Relaxed crystal structures

Ir2Ge5 (C2/c), relaxed in r2SCAN:
{"group": "C2/c", "cell": {"a": 12.724, "b": 6.279, "c": 6.107, "beta": 104.12}, "sites": [["Ir", "8f", 0.1105, 0.2376, 0.1028], ["Ge", "4e", 0, 0.9473, 0.25], ["Ge", "8f", 0.0907, 0.385, 0.4752], ["Ge", "8f", 0.1997, 0.1323, 0.7677]]}

KIrGe (P4/nmm), relaxed in r2SCAN:
{"group": "P4/nmm", "origin": 1, "cell": {"a": 4.198, "c": 8.198}, "sites": [["Ir", "2a", 0, 0, 0], ["Ge", "2c", 0, 0.5, 0.1576], ["K", "2c", 0, 0.5, 0.6649]]}

Cs3Ir6Ge5Si (Imm2), relaxed in r2SCAN:
{"group": "Imm2", "cell": {"a": 4.118, "b": 12.343, "c": 14.693}, "sites": [["Cs", "2a", 0, 0, 0], ["Cs", "4d", 0, 0.3359, -0.0043], ["Ir", "4d", 0, 0.168, 0.249], ["Ir", "2b", 0, 0.5, 0.249], ["Ir", "4d", 0, 0.1654, 0.7504], ["Ir", "2b", 0, 0.5, 0.7457], ["Si", "2a", 0, 0, 0.3181], ["Ge", "4d", 0, 0.3351, 0.3403], ["Ge", "2a", 0, 0, 0.659], ["Ge", "4d", 0, 0.3293, 0.6601]]}

K3Ir6Ge5Si (Imm2), relaxed in r2SCAN:
{"group": "Imm2", "cell": {"a": 4.161, "b": 12.471, "c": 11.384}, "sites": [["K", "2a", 0, 0, 0], ["K", "4d", 0, 0.3452, -0.0021], ["Ir", "4d", 0, 0.1669, 0.2437], ["Ir", "2b", 0, 0.5, 0.2629], ["Ir", "4d", 0, 0.1681, 0.7566], ["Ir", "2b", 0, 0.5, 0.7377], ["Si", "2a", 0, 0, 0.3334], ["Ge", "4d", 0, 0.3284, 0.3689], ["Ge", "2a", 0, 0, 0.6493], ["Ge", "4d", 0, 0.3273, 0.631]]}

SrIr4Ge4 (P4/mmm), relaxed in r2SCAN:
{"group": "P4/mmm", "cell": {"a": 4.147, "c": 10.515}, "sites": [["Sr", "1a", 0, 0, 0], ["Ge", "2h", 0.5, 0.5, 0.1387], ["Ir", "4i", 0, 0.5, 0.2575], ["Ge", "2g", 0, 0, 0.3815]]}

SrIr3Ge3 (I4/mmm), relaxed in r2SCAN:
{"group": "I4/mmm", "cell": {"a": 4.163, "c": 31.873}, "sites": [["Sr", "4e", 0, 0, 0.1647], ["Ir", "8g", 0, 0.5, 0.0797], ["Ir", "4d", 0, 0.5, 0.25], ["Ge", "4e", 0, 0, 0.0392], ["Ge", "4e", 0, 0, 0.3812], ["Ge", "4e", 0, 0, 0.2907]]}

Sr3Ir8Ge7Si (P4mm), relaxed in r2SCAN:
{"group": "P4mm", "cell": {"a": 4.165, "c": 21.208}, "sites": [["Sr", "1a", 0, 0, 0], ["Sr", "1b", 0.5, 0.5, 0.2568], ["Sr", "1b", 0.5, 0.5, 0.7431], ["Ir", "2c", 0.5, 0, 0.1283], ["Ir", "2c", 0.5, 0, 0.8717], ["Ir", "2c", 0.5, 0, 0.3862], ["Ir", "2c", 0.5, 0, 0.6157], ["Ge", "1b", 0.5, 0.5, 0.067], ["Ge", "1b", 0.5, 0.5, 0.9329], ["Ge", "1a", 0, 0, 0.1891], ["Ge", "1a", 0, 0, 0.8108], ["Ge", "1a", 0, 0, 0.3265], ["Ge", "1a", 0, 0, 0.6742], ["Si", "1b", 0.5, 0.5, 0.4398], ["Ge", "1b", 0.5, 0.5, 0.5541]]}

Sr3Ir8Ge7Si (Amm2), relaxed in r2SCAN:
{"group": "Amm2", "cell": {"a": 4.131, "b": 4.244, "c": 40.228}, "sites": [["Sr", "2a", 0, 0, 0], ["Sr", "2b", 0.5, 0, 0.6344], ["Sr", "2b", 0.5, 0, 0.3656], ["Ir", "2b", 0.5, 0, 0.0668], ["Ir", "2b", 0.5, 0, 0.9332], ["Ir", "2a", 0, 0, 0.5678], ["Ir", "2a", 0, 0, 0.4322], ["Ir", "2b", 0.5, 0, 0.2038], ["Ir", "2a", 0, 0, 0.7012], ["Ir", "2b", 0.5, 0, 0.7953], ["Ir", "2a", 0, 0, 0.3005], ["Ge", "2b", 0.5, 0, 0.5352], ["Ge", "2b", 0.5, 0, 0.4647], ["Ge", "2a", 0, 0, 0.0993], ["Ge", "2a", 0, 0, 0.9007], ["Ge", "2a", 0, 0, 0.1701], ["Ge", "2a", 0, 0, 0.8298], ["Si", "2b", 0.5, 0, 0.7312], ["Ge", "2b", 0.5, 0, 0.2669]]}
